Relaxed crystal structures

Ba2Nb2O7 (Cmc21), relaxed in r2SCAN:
{"group": "Cmc2_1", "cell": {"a": 4.018, "b": 27.273, "c": 6.018}, "sites": [["Ba", "4a", 0, 0.0514, 0], ["Ba", "4a", 0, 0.2008, 0.4281], ["Nb", "4a", 0, 0.3364, 0.4514], ["Nb", "4a", 0, 0.4389, 0.9934], ["O", "4a", 0, 0.0531, 0.5241], ["O", "4a", 0, 0.1528, 0.9835], ["O", "4a", 0, 0.2873, 0.6637], ["O", "4a", 0, 0.2968, 0.2121], ["O", "4a", 0, 0.3906, 0.7827], ["O", "4a", 0, 0.403, 0.2787], ["O", "4a", 0, 0.4942, 0.7898]]}

BaSrNb2O7 (Cmc21), relaxed in r2SCAN:
{"group": "Cmc2_1", "cell": {"a": 3.998, "b": 26.843, "c": 5.913}, "sites": [["Ba", "4a", 0, 0.3003, 0.28], ["Sr", "4a", 0, 0.4498, 0.735], ["Nb", "4a", 0, 0.8392, 0.7524], ["Nb", "4a", 0, 0.9414, 0.2237], ["O", "4a", 0, 0.3518, 0.7229], ["O", "4a", 0, 0.4511, 0.1926], ["O", "4a", 0, 0.9912, 0.4647], ["O", "4a", 0, 0.8882, 0.416], ["O", "4a", 0, 0.9084, 0.9227], ["O", "4a", 0, 0.7871, 0.5488], ["O", "4a", 0, 0.8002, 0]]}

KAcNb2O7 (Cmc21), relaxed in r2SCAN:
{"group": "Cmc2_1", "cell": {"a": 4.019, "b": 26.115, "c": 5.749}, "sites": [["Ac", "4a", 0, 0.2988, 0.276], ["K", "4a", 0, 0.4493, 0.7293], ["Nb", "4a", 0, 0.8409, 0.747], ["Nb", "4a", 0, 0.9439, 0.2383], ["O", "4a", 0, 0.3413, 0.7133], ["O", "4a", 0, 0.4448, 0.2141], ["O", "4a", 0, 0.9944, 0.4731], ["O", "4a", 0, 0.8835, 0.4247], ["O", "4a", 0, 0.8999, 0.9372], ["O", "4a", 0, 0.7818, 0.5233], ["O", "4a", 0, 0.7939, 0.996]]}

KAcNb2O7 (Cc), relaxed in r2SCAN:
{"group": "Cc", "cell": {"a": 4.128, "b": 26.02, "c": 5.662, "beta": 89.96}, "sites": [["Ac", "4a", 0.012, 0.2976, 0.274], ["K", "4a", 0.0199, 0.4481, 0.7425], ["Nb", "4a", 0.0394, 0.8411, 0.7531], ["Nb", "4a", 0.04, 0.9453, 0.2485], ["O", "4a", -0.0042, 0.3403, 0.7362], ["O", "4a", -0.0149, 0.4453, 0.238], ["O", "4a", -0.0048, 0.9963, 0.494], ["O", "4a", -0.0115, 0.8858, 0.452], ["O", "4a", -0.0076, 0.8987, 0.9622], ["O", "4a", 0.0027, 0.7832, 0.5257], ["O", "4a", 0.0037, 0.7918, 1.0028]]}

Ra2Nb2O7 (Cmc21), relaxed in r2SCAN:
{"group": "Cmc2_1", "cell": {"a": 3.996, "b": 27.812, "c": 6.346}, "sites": [["Ra", "4a", 0, 0.0497, 0], ["Ra", "4a", 0, 0.1994, 0.3844], ["Nb", "4a", 0, 0.3358, 0.4135], ["Nb", "4a", 0, 0.4321, 0.9881], ["O", "4a", 0, 0.0594, 0.5273], ["O", "4a", 0, 0.1526, 0.9563], ["O", "4a", 0, 0.2869, 0.6117], ["O", "4a", 0, 0.2992, 0.1811], ["O", "4a", 0, 0.3859, 0.7847], ["O", "4a", 0, 0.4037, 0.2763], ["O", "4a", 0, 0.4888, 0.8234]]}

RaBaNb2O7 (Cmc21), relaxed in r2SCAN:
{"group": "Cmc2_1", "cell": {"a": 4.031, "b": 27.287, "c": 6.118}, "sites": [["Ba", "4a", 0, 0.0512, 0], ["Ra", "4a", 0, 0.1969, 0.4421], ["Nb", "4a", 0, 0.3364, 0.4588], ["Nb", "4a", 0, 0.4388, 0.9971], ["O", "4a", 0, 0.0533, 0.5289], ["O", "4a", 0, 0.1519, 0.9862], ["O", "4a", 0, 0.2883, 0.6694], ["O", "4a", 0, 0.2955, 0.2292], ["O", "4a", 0, 0.3911, 0.787], ["O", "4a", 0, 0.4025, 0.2778], ["O", "4a", 0, 0.4943, 0.8]]}

BaSrNb2O7 (Cmc21), relaxed in r2SCAN:
{"group": "Cmc2_1", "cell": {"a": 3.988, "b": 27.356, "c": 5.832}, "sites": [["Ba", "4a", 0, 0.0522, 0], ["Sr", "4a", 0, 0.21, 0.4301], ["Nb", "4a", 0, 0.3365, 0.4565], ["Nb", "4a", 0, 0.4406, 0.9904], ["O", "4a", 0, 0.0516, 0.5171], ["O", "4a", 0, 0.1543, 0.9899], ["O", "4a", 0, 0.2871, 0.679], ["O", "4a", 0, 0.2964, 0.2066], ["O", "4a", 0, 0.3931, 0.7685], ["O", "4a", 0, 0.4015, 0.2734], ["O", "4a", 0, 0.4961, 0.7758]]}

RaBa3Nb4O14 (P21), relaxed in r2SCAN:
{"group": "P2_1", "cell": {"a": 7.992, "b": 6.144, "c": 13.898, "beta": 98.27}, "sites": [["Ra", "2a", 0.2751, 0, 0.1004], ["Ba", "2a", 0.7751, -0.0065, 0.1006], ["Ba", "2a", 0.3507, 0.3986, 0.4034], ["Ba", "2a", 0.8506, 0.3978, 0.4027], ["Nb", "2a", 0.4178, 0.4287, 0.6716], ["Nb", "2a", 0.9187, 0.4286, 0.6715], ["Nb", "2a", 0.467, 0.9865, 0.8693], ["Nb", "2a", 0.9678, 0.9866, 0.8693], ["O", "2a", 0.2784, 0.5243, 0.1134], ["O", "2a", 0.7783, 0.524, 0.1132], ["O", "2a", 0.3268, 0.9667, 0.307], ["O", "2a", 0.8264, 0.9709, 0.3057], ["O", "2a", 0.393, 0.6337, 0.5724], ["O", "2a", 0.8932, 0.6338, 0.5725], ["O", "2a", 0.3984, 0.1884, 0.5969], ["O", "2a", 0.9003, 0.1882, 0.597], ["O", "2a", 0.4432, 0.7804, 0.7742], ["O", "2a", 0.944, 0.7804, 0.7743], ["O", "2a", 0.4488, 0.2777, 0.8067], ["O", "2a", 0.9543, 0.2777, 0.8067], ["O", "2a", 0.4958, 0.8043, 0.9818], ["O", "2a", 0.995, 0.8044, 0.9818]]}

RaSrNb2O7 (Cmc21), relaxed in r2SCAN:
{"group": "Cmc2_1", "cell": {"a": 3.966, "b": 27.621, "c": 6.022}, "sites": [["Ra", "4a", 0, 0.0504, 0], ["Sr", "4a", 0, 0.2089, 0.3872], ["Nb", "4a", 0, 0.3342, 0.4269], ["Nb", "4a", 0, 0.4325, 0.9831], ["O", "4a", 0, 0.0584, 0.5226], ["O", "4a", 0, 0.1561, 0.9721], ["O", "4a", 0, 0.2842, 0.6382], ["O", "4a", 0, 0.2981, 0.1748], ["O", "4a", 0, 0.386, 0.77], ["O", "4a", 0, 0.4011, 0.2778], ["O", "4a", 0, 0.4898, 0.806]]}
